Relaxed surfaces of TiSi2 (Fddd)

Miller indices refer to the conventional cell with roughly a = 4.8 Å, b = 8.3 Å, c = 8.6 Å. A slab's termination, or an adsorbate's site, needn't be the most stable one. Unless it was free, the lattice is the bulk crystal's, which may come from another functional.

A (111) slab (12 Si and 6 Ti atoms), relaxed in r2SCAN:
18
Lattice="4.7575 0 0 -1.1994 4.736 0 0 0 25.5742" pbc="T T F"
Si 0.084 1.56 7.657
Si 2.356 4.376 8.298
Ti 2.397 1.909 8.623
Ti 0.023 3.867 9.396
Si 0.002 1.337 9.997
Si 2.374 3.279 10.758
Si 2.438 0.748 11.043
Si 0.063 2.721 11.997
Ti -0.001 0.17 12.339
Ti 2.439 2.093 13.235
Si 1.177 4.278 13.578
Si 0.001 1.515 14.531
Si 3.623 3.72 14.816
Si 2.437 0.927 15.577
Ti 1.217 3.132 16.178
Ti 0.042 0.355 16.952
Si 3.641 2.623 17.276
Si 2.355 0.704 17.917

A (111) slab with O added as an adsorbate (1 O, 36 Si and 18 Ti atoms), relaxed in r2SCAN with the first 27 atoms held:
55
Lattice="-5.9568 4.736 0 -8.3155 -4.736 0 0 0 25.5742" pbc="T T F"
Si -8.232 -3.176 6.407
Si -9.431 1.56 6.407
Si -4.673 1.56 6.407
Si -10.717 -0.36 7.048
Si -5.959 -0.36 7.048
Si -1.202 -0.36 7.048
Ti -10.676 -2.827 7.373
Ti -5.919 -2.827 7.373
Ti -7.118 1.909 7.373
Ti -13.05 -0.869 8.146
Ti -8.293 -0.869 8.146
Ti -3.535 -0.869 8.146
Si -8.314 -3.399 8.747
Si -9.513 1.337 8.747
Si -4.756 1.337 8.747
Si -10.699 -1.457 9.508
Si -5.942 -1.457 9.508
Si -7.141 3.279 9.508
Si -11.834 0.748 9.793
Si -7.077 0.748 9.793
Si -2.319 0.748 9.793
Si -8.253 -2.015 10.747
Si -9.452 2.721 10.747
Si -4.695 2.721 10.747
Ti -8.316 -4.566 11.089
Ti -9.516 0.17 11.089
Ti -4.758 0.17 11.089
Ti -10.646 -2.649 11.996
Ti -5.893 -2.646 11.991
Ti -7.081 2.094 11.98
Si -7.146 -0.45 12.321
Si -2.378 -0.465 12.306
Si -11.899 -0.452 12.352
Si -8.323 -3.203 13.277
Si -9.514 1.508 13.275
Si -4.773 1.511 13.274
Si -9.452 -0.997 13.525
Si -4.69 -1.018 13.538
Si -5.887 3.745 13.568
Si -7.074 0.943 14.326
Si -2.375 0.887 14.3
Si -11.865 0.923 14.421
Ti -7.089 -1.567 14.847
Ti -11.829 -1.629 14.859
Ti -8.311 3.126 14.945
Ti -9.455 0.299 15.705
Ti -4.73 0.296 15.689
Ti -8.191 -4.419 15.887
Si -9.434 -2.179 15.929
Si -5.89 2.534 15.927
Si -4.73 -2.199 15.976
Si -2.401 0.667 16.637
Si -7.164 0.606 16.677
Si -11.642 0.368 16.828
O -13.112 0.529 17.484

A (111) slab with O added as an adsorbate (1 O, 36 Si and 18 Ti atoms), relaxed in r2SCAN with the first 27 atoms held:
55
Lattice="-5.9568 4.736 0 -8.3155 -4.736 0 0 0 25.5742" pbc="T T F"
Si -8.232 -3.176 6.407
Si -9.431 1.56 6.407
Si -4.673 1.56 6.407
Si -10.717 -0.36 7.048
Si -5.959 -0.36 7.048
Si -1.202 -0.36 7.048
Ti -10.676 -2.827 7.373
Ti -5.919 -2.827 7.373
Ti -7.118 1.909 7.373
Ti -13.05 -0.869 8.146
Ti -8.293 -0.869 8.146
Ti -3.535 -0.869 8.146
Si -8.314 -3.399 8.747
Si -9.513 1.337 8.747
Si -4.756 1.337 8.747
Si -10.699 -1.457 9.508
Si -5.942 -1.457 9.508
Si -7.141 3.279 9.508
Si -11.834 0.748 9.793
Si -7.077 0.748 9.793
Si -2.319 0.748 9.793
Si -8.253 -2.015 10.747
Si -9.452 2.721 10.747
Si -4.695 2.721 10.747
Ti -8.316 -4.566 11.089
Ti -9.516 0.17 11.089
Ti -4.758 0.17 11.089
Ti -10.647 -2.644 11.996
Ti -5.878 -2.641 11.982
Ti -7.082 2.097 11.972
Si -11.909 -0.455 12.329
Si -2.39 -0.455 12.327
Si -7.138 -0.446 12.331
Si -8.327 -3.21 13.263
Si -9.504 1.527 13.28
Si -4.763 1.51 13.277
Si -9.441 -0.998 13.549
Si -5.88 3.733 13.539
Si -4.696 -1.009 13.552
Si -11.805 0.939 14.306
Si -2.31 0.939 14.349
Si -7.127 0.946 14.36
Ti -11.854 -1.579 14.899
Ti -7.098 -1.614 14.877
Ti -8.292 3.183 15.007
Ti -8.351 -4.401 15.727
Ti -4.756 0.282 15.702
Ti -9.456 0.37 15.693
Si -5.811 2.475 15.916
Si -4.687 -2.161 16.042
Si -9.406 -2.081 16.022
Si -11.954 0.648 16.632
O -6.91 3.52 16.603
Si -7.143 0.414 16.674
Si -2.635 1.094 16.698

A (111) slab with O added as an adsorbate (1 O, 36 Si and 18 Ti atoms), relaxed in r2SCAN with the first 27 atoms held:
55
Lattice="-5.9568 4.736 0 -8.3155 -4.736 0 0 0 25.5742" pbc="T T F"
Si -8.232 -3.176 6.407
Si -9.431 1.56 6.407
Si -4.673 1.56 6.407
Si -10.717 -0.36 7.048
Si -5.959 -0.36 7.048
Si -1.202 -0.36 7.048
Ti -10.676 -2.827 7.373
Ti -5.919 -2.827 7.373
Ti -7.118 1.909 7.373
Ti -13.05 -0.869 8.146
Ti -8.293 -0.869 8.146
Ti -3.535 -0.869 8.146
Si -8.314 -3.399 8.747
Si -9.513 1.337 8.747
Si -4.756 1.337 8.747
Si -10.699 -1.457 9.508
Si -5.942 -1.457 9.508
Si -7.141 3.279 9.508
Si -11.834 0.748 9.793
Si -7.077 0.748 9.793
Si -2.319 0.748 9.793
Si -8.253 -2.015 10.747
Si -9.452 2.721 10.747
Si -4.695 2.721 10.747
Ti -8.316 -4.566 11.089
Ti -9.516 0.17 11.089
Ti -4.758 0.17 11.089
Ti -10.636 -2.641 11.975
Ti -5.877 -2.638 11.981
Ti -7.087 2.089 11.987
Si -11.9 -0.456 12.327
Si -2.385 -0.452 12.327
Si -7.144 -0.448 12.365
Si -8.321 -3.223 13.277
Si -9.514 1.508 13.293
Si -4.742 1.52 13.261
Si -5.894 3.732 13.536
Si -9.45 -1.019 13.564
Si -4.702 -1.01 13.567
Si -11.857 0.929 14.321
Si -2.342 0.938 14.32
Si -7.077 0.962 14.402
Ti -11.863 -1.596 14.909
Ti -7.102 -1.608 14.922
Ti -8.31 3.15 14.919
Ti -8.284 -4.408 15.682
Ti -9.507 0.324 15.718
Ti -4.721 0.351 15.725
Si -9.448 -2.146 16.009
Si -4.683 -2.129 16.009
Si -5.903 2.594 16.025
Si -7.279 0.391 16.746
Si -11.934 0.684 16.662
Si -2.397 0.657 16.655
O -5.924 1.294 17.251

A (111) slab (36 Si and 18 Ti atoms), relaxed in r2SCAN with the first 27 atoms held:
54
Lattice="-5.9568 4.736 0 -8.3155 -4.736 0 0 0 25.5742" pbc="T T F"
Si -8.232 -3.176 6.407
Si -9.431 1.56 6.407
Si -4.673 1.56 6.407
Si -10.717 -0.36 7.048
Si -5.959 -0.36 7.048
Si -1.202 -0.36 7.048
Ti -10.676 -2.827 7.373
Ti -5.919 -2.827 7.373
Ti -7.118 1.909 7.373
Ti -13.05 -0.869 8.146
Ti -8.293 -0.869 8.146
Ti -3.535 -0.869 8.146
Si -8.314 -3.399 8.747
Si -9.513 1.337 8.747
Si -4.756 1.337 8.747
Si -10.699 -1.457 9.508
Si -5.942 -1.457 9.508
Si -7.141 3.279 9.508
Si -11.834 0.748 9.793
Si -7.077 0.748 9.793
Si -2.319 0.748 9.793
Si -8.253 -2.015 10.747
Si -9.452 2.721 10.747
Si -4.695 2.721 10.747
Ti -8.316 -4.566 11.089
Ti -9.516 0.17 11.089
Ti -4.758 0.17 11.089
Ti -10.635 -2.642 11.984
Ti -5.877 -2.642 11.984
Ti -7.076 2.095 11.983
Si -11.898 -0.457 12.33
Si -7.14 -0.457 12.329
Si -2.384 -0.457 12.33
Si -8.316 -3.218 13.28
Si -9.515 1.518 13.28
Si -4.758 1.518 13.281
Si -9.453 -1.012 13.566
Si -4.695 -1.012 13.567
Si -5.893 3.724 13.566
Si -11.838 0.93 14.326
Si -7.081 0.931 14.325
Si -2.323 0.931 14.326
Ti -11.86 -1.599 14.929
Ti -7.103 -1.599 14.928
Ti -8.301 3.137 14.93
Ti -8.273 -4.372 15.702
Ti -9.473 0.362 15.701
Ti -4.717 0.362 15.703
Si -9.437 -2.105 16.028
Si -4.678 -2.105 16.022
Si -5.878 2.632 16.027
Si -11.916 0.71 16.666
Si -7.16 0.71 16.664
Si -2.403 0.711 16.665

A (111) slab (36 Si and 18 Ti atoms), relaxed in HSE06+D4 with the first 27 atoms held:
54
Lattice="-5.9568 4.736 0 -8.3155 -4.736 0 0 0 25.5742" pbc="T T F"
Si -8.232 -3.176 6.407
Si -9.431 1.56 6.407
Si -4.673 1.56 6.407
Si -10.717 -0.36 7.048
Si -5.959 -0.36 7.048
Si -1.202 -0.36 7.048
Ti -10.676 -2.827 7.373
Ti -5.919 -2.827 7.373
Ti -7.118 1.909 7.373
Ti -13.05 -0.869 8.146
Ti -8.293 -0.869 8.146
Ti -3.535 -0.869 8.146
Si -8.314 -3.399 8.747
Si -9.513 1.337 8.747
Si -4.756 1.337 8.747
Si -10.699 -1.457 9.508
Si -5.942 -1.457 9.508
Si -7.141 3.279 9.508
Si -11.834 0.748 9.793
Si -7.077 0.748 9.793
Si -2.319 0.748 9.793
Si -8.253 -2.015 10.747
Si -9.452 2.721 10.747
Si -4.695 2.721 10.747
Ti -8.316 -4.566 11.089
Ti -9.516 0.17 11.089
Ti -4.758 0.17 11.089
Ti -10.632 -2.634 11.95
Ti -5.874 -2.634 11.95
Ti -7.074 2.102 11.95
Si -11.891 -0.452 12.28
Si -7.133 -0.452 12.28
Si -2.376 -0.452 12.28
Si -8.322 -3.208 13.232
Si -9.522 1.528 13.232
Si -4.764 1.528 13.232
Si -9.464 -1.006 13.515
Si -4.706 -1.006 13.515
Si -5.906 3.73 13.515
Si -11.866 0.938 14.247
Si -7.108 0.938 14.247
Si -2.351 0.938 14.247
Ti -11.865 -1.591 14.865
Ti -7.108 -1.591 14.865
Ti -8.307 3.145 14.865
Ti -8.284 -4.375 15.629
Ti -9.483 0.361 15.629
Ti -4.726 0.361 15.629
Si -9.43 -2.096 15.956
Si -4.672 -2.096 15.956
Si -5.872 2.64 15.956
Si -11.923 0.709 16.571
Si -7.165 0.709 16.571
Si -2.408 0.709 16.571

A (111) slab with O added as an adsorbate (1 O, 36 Si and 18 Ti atoms), relaxed in HSE06+D4 with the first 27 atoms held:
55
Lattice="-5.9568 4.736 0 -8.3155 -4.736 0 0 0 25.5742" pbc="T T F"
Si -8.232 -3.176 6.407
Si -9.431 1.56 6.407
Si -4.673 1.56 6.407
Si -10.717 -0.36 7.048
Si -5.959 -0.36 7.048
Si -1.202 -0.36 7.048
Ti -10.676 -2.827 7.373
Ti -5.919 -2.827 7.373
Ti -7.118 1.909 7.373
Ti -13.05 -0.869 8.146
Ti -8.293 -0.869 8.146
Ti -3.535 -0.869 8.146
Si -8.314 -3.399 8.747
Si -9.513 1.337 8.747
Si -4.756 1.337 8.747
Si -10.699 -1.457 9.508
Si -5.942 -1.457 9.508
Si -7.141 3.279 9.508
Si -11.834 0.748 9.793
Si -7.077 0.748 9.793
Si -2.319 0.748 9.793
Si -8.253 -2.015 10.747
Si -9.452 2.721 10.747
Si -4.695 2.721 10.747
Ti -8.316 -4.566 11.089
Ti -9.516 0.17 11.089
Ti -4.758 0.17 11.089
Ti -10.649 -2.641 11.971
Ti -5.893 -2.639 11.959
Ti -7.086 2.095 11.951
Si -2.366 -0.462 12.251
Si -11.896 -0.447 12.302
Si -7.142 -0.45 12.274
Si -8.331 -3.195 13.226
Si -9.517 1.513 13.228
Si -4.787 1.521 13.227
Si -9.457 -0.985 13.467
Si -4.7 -1.015 13.489
Si -5.898 3.752 13.509
Si -2.418 0.877 14.222
Si -7.085 0.939 14.255
Si -11.893 0.916 14.359
Ti -11.826 -1.635 14.786
Ti -7.09 -1.57 14.78
Ti -8.305 3.125 14.89
Ti -9.468 0.285 15.642
Ti -4.747 0.277 15.627
Ti -8.193 -4.43 15.828
Si -9.431 -2.187 15.838
Si -5.874 2.526 15.843
Si -4.73 -2.219 15.881
Si -2.402 0.653 16.544
Si -7.178 0.594 16.587
Si -11.642 0.307 16.755
O -13.109 0.514 17.395
